Relaxed structures: YNi3Al2

In YNi3Al2, a fraction x of the Al atoms was replaced by Tl. Every composition used one cell of 12 atoms with 4 of these sites, and the atoms and the lattice relaxed.

Y2Ni6Al3Tl (C2/m), relaxed in PBEsol (VASP):
{"group": "C2/m", "cell": {"a": 9.854, "b": 8.135, "c": 5.28, "beta": 120.46}, "sites": [["Al", "2b", 0, 0.5, 0], ["Al", "2c", 0, 0, 0.5], ["Al", "2d", 0, 0.5, 0.5], ["Ni", "4i", 0.2445, 0.5, 0.4626], ["Ni", "8j", 0.0905, 0.2554, 0.3664], ["Tl", "2a", 0, 0, 0], ["Y", "4e", 0.25, 0.25, 0]]}

YNi3AlTl (Imma), relaxed in PBEsol (VASP):
{"group": "Imma", "cell": {"a": 8.239, "b": 8.588, "c": 5.392}, "sites": [["Al", "4a", 0, 0, 0], ["Ni", "4e", 0, 0.25, 0.1918], ["Ni", "8g", 0.25, 0.099, 0.25], ["Tl", "4b", 0, 0, 0.5], ["Y", "4d", 0.25, 0.25, 0.75]]}

Y2Ni6AlTl3 (C2/m), relaxed in PBEsol (VASP):
{"group": "C2/m", "cell": {"a": 10.119, "b": 8.318, "c": 5.601, "beta": 121.65}, "sites": [["Al", "2c", 0, 0, 0.5], ["Ni", "4i", 0.2444, 0, 0.5239], ["Ni", "8j", 0.1007, 0.2436, 0.383], ["Tl", "2a", 0, 0, 0], ["Tl", "2b", 0, 0.5, 0], ["Tl", "2d", 0, 0.5, 0.5], ["Y", "4e", 0.25, 0.25, 0]]}

YNi3Tl2 (Cmmm), relaxed in r2SCAN (VASP):
{"group": "Cmmm", "cell": {"a": 5.807, "b": 8.852, "c": 4.171}, "sites": [["Ni", "2c", 0, 0.5, 0.5], ["Ni", "4i", 0, 0.3584, 0], ["Tl", "4f", 0.25, 0.25, 0.5], ["Y", "2a", 0, 0, 0]]}

YNi3Tl2 (Cmmm), relaxed in PBEsol (VASP):
{"group": "Cmmm", "cell": {"a": 5.774, "b": 8.757, "c": 4.149}, "sites": [["Ni", "2c", 0, 0.5, 0.5], ["Ni", "4i", 0, 0.3565, 0], ["Tl", "4f", 0.25, 0.25, 0.5], ["Y", "2a", 0, 0, 0]]}
